Relaxed structures: V(110) on BaO-ended BaZrO3(001) (cubic perovskite structure)

The metal film is strained to fit the substrate, and the learned potential PET-MAD placed it. DFT then relaxed the substrate's upper half and the film's two nearest planes, with the rest of the film rigid.

The substrate's slab alone (10 Ba, 30 O and 10 Zr atoms), relaxed in r2SCAN+rVV10:
50
Lattice="4.1933 0 0 0 20.9664 0 0 0 26.1056" pbc="T T F"
O 2.096 0 5.5
O 0 2.097 5.503
Zr 2.097 2.097 5.516
O 2.096 4.193 5.5
O 0 6.29 5.503
Zr 2.097 6.29 5.516
O 2.096 8.386 5.5
O 0 10.483 5.503
Zr 2.097 10.483 5.516
O 2.096 12.58 5.5
O 0 14.676 5.503
Zr 2.097 14.677 5.516
O 2.096 16.773 5.5
O 0 18.87 5.503
Zr 2.097 18.87 5.516
Ba 0 0 7.491
O 2.097 2.097 7.491
Ba 0 4.193 7.491
O 2.097 6.29 7.491
Ba 0 8.387 7.491
O 2.097 10.483 7.491
Ba 0 12.58 7.491
O 2.097 14.676 7.491
Ba 0 16.773 7.491
O 2.097 18.87 7.491
O 2.098 0.004 9.612
O 0.001 2.096 9.643
O 2.098 4.188 9.612
O 0.001 6.301 9.636
O 0.001 10.467 9.641
O 2.098 12.58 9.606
O 0.001 14.692 9.64
O 0.001 18.858 9.636
Zr 2.097 2.096 9.657
Zr 2.097 6.284 9.67
O 2.098 8.384 9.687
Zr 2.097 10.488 9.67
Zr 2.097 14.672 9.671
O 2.098 16.776 9.687
Zr 2.097 18.876 9.668
Ba 0.002 0.012 11.544
Ba 0.002 4.18 11.543
Ba 0.002 8.379 11.545
Ba 0.001 16.786 11.545
Ba 0.001 12.58 11.556
O 2.097 2.095 11.686
O 2.097 6.222 11.693
O 2.097 10.535 11.696
O 2.097 14.622 11.695
O 2.097 18.936 11.694

The substrate's slab alone (10 Ba, 30 O and 10 Zr atoms), relaxed in r2SCAN+rVV10:
50
Lattice="4.1933 0 0 0 20.9664 0 0 0 26.1056" pbc="T T F"
O 2.096 0 5.5
O 0 2.097 5.503
Zr 2.097 2.097 5.516
O 2.096 4.193 5.5
O 0 6.29 5.503
Zr 2.097 6.29 5.516
O 2.096 8.386 5.5
O 0 10.483 5.503
Zr 2.097 10.483 5.516
O 2.096 12.58 5.5
O 0 14.676 5.503
Zr 2.097 14.677 5.516
O 2.096 16.773 5.5
O 0 18.87 5.503
Zr 2.097 18.87 5.516
Ba 0 0 7.491
O 2.097 2.097 7.491
Ba 0 4.193 7.491
O 2.097 6.29 7.491
Ba 0 8.387 7.491
O 2.097 10.483 7.491
Ba 0 12.58 7.491
O 2.097 14.676 7.491
Ba 0 16.773 7.491
O 2.097 18.87 7.491
O 2.097 0 9.643
O 0 2.095 9.644
O 2.097 4.193 9.643
O 0 6.289 9.644
O 2.097 8.386 9.643
O 0 10.482 9.644
O 2.097 12.579 9.643
O 0 14.675 9.644
O 2.097 16.773 9.643
O 0 18.868 9.644
Zr 2.095 2.1 9.671
Zr 2.095 6.294 9.671
Zr 2.095 10.487 9.671
Zr 2.095 14.68 9.671
Zr 2.095 18.873 9.671
Ba 4.186 0.018 11.556
Ba 4.186 4.212 11.556
Ba 4.186 8.405 11.556
Ba 4.186 12.598 11.556
Ba 4.186 16.791 11.556
O 2.103 2.08 11.696
O 2.103 6.274 11.696
O 2.103 10.467 11.696
O 2.103 14.66 11.696
O 2.103 18.854 11.696

The strained film alone (56 V atoms), relaxed in r2SCAN+rVV10:
56
Lattice="4.1933 0 0 0 20.9664 0 0 0 26.1056" pbc="T T F"
V 0.447 0.317 14.033
V 2.543 1.815 14.033
V 0.447 3.313 14.033
V 2.543 4.81 14.033
V 0.447 6.308 14.033
V 2.543 7.805 14.033
V 0.447 9.303 14.033
V 2.543 10.801 14.033
V 0.447 12.298 14.033
V 2.543 13.796 14.033
V 0.447 15.293 14.033
V 2.543 16.791 14.033
V 0.447 18.289 14.033
V 2.543 19.786 14.033
V 2.542 0.318 16.008
V 0.446 1.816 16.008
V 2.542 3.313 16.008
V 0.446 4.811 16.008
V 2.542 6.308 16.008
V 0.446 7.806 16.008
V 2.542 9.304 16.008
V 0.446 10.801 16.008
V 2.542 12.299 16.008
V 0.446 13.796 16.008
V 2.542 15.294 16.008
V 0.446 16.792 16.008
V 2.542 18.289 16.008
V 0.446 19.787 16.008
V 0.447 0.319 18.077
V 2.544 1.817 18.077
V 0.447 3.314 18.077
V 2.544 4.812 18.077
V 0.447 6.309 18.077
V 2.544 7.807 18.077
V 0.447 9.304 18.077
V 2.544 10.802 18.077
V 0.447 12.3 18.077
V 2.544 13.797 18.077
V 0.447 15.295 18.077
V 2.544 16.792 18.077
V 0.447 18.29 18.077
V 2.544 19.788 18.077
V 2.544 0.319 20.181
V 0.447 1.817 20.181
V 2.544 3.314 20.181
V 0.447 4.812 20.181
V 2.544 6.309 20.181
V 0.447 7.807 20.181
V 2.544 9.304 20.181
V 0.447 10.802 20.181
V 2.544 12.3 20.181
V 0.447 13.797 20.181
V 2.544 15.295 20.181
V 0.447 16.792 20.181
V 2.544 18.29 20.181
V 0.447 19.788 20.181
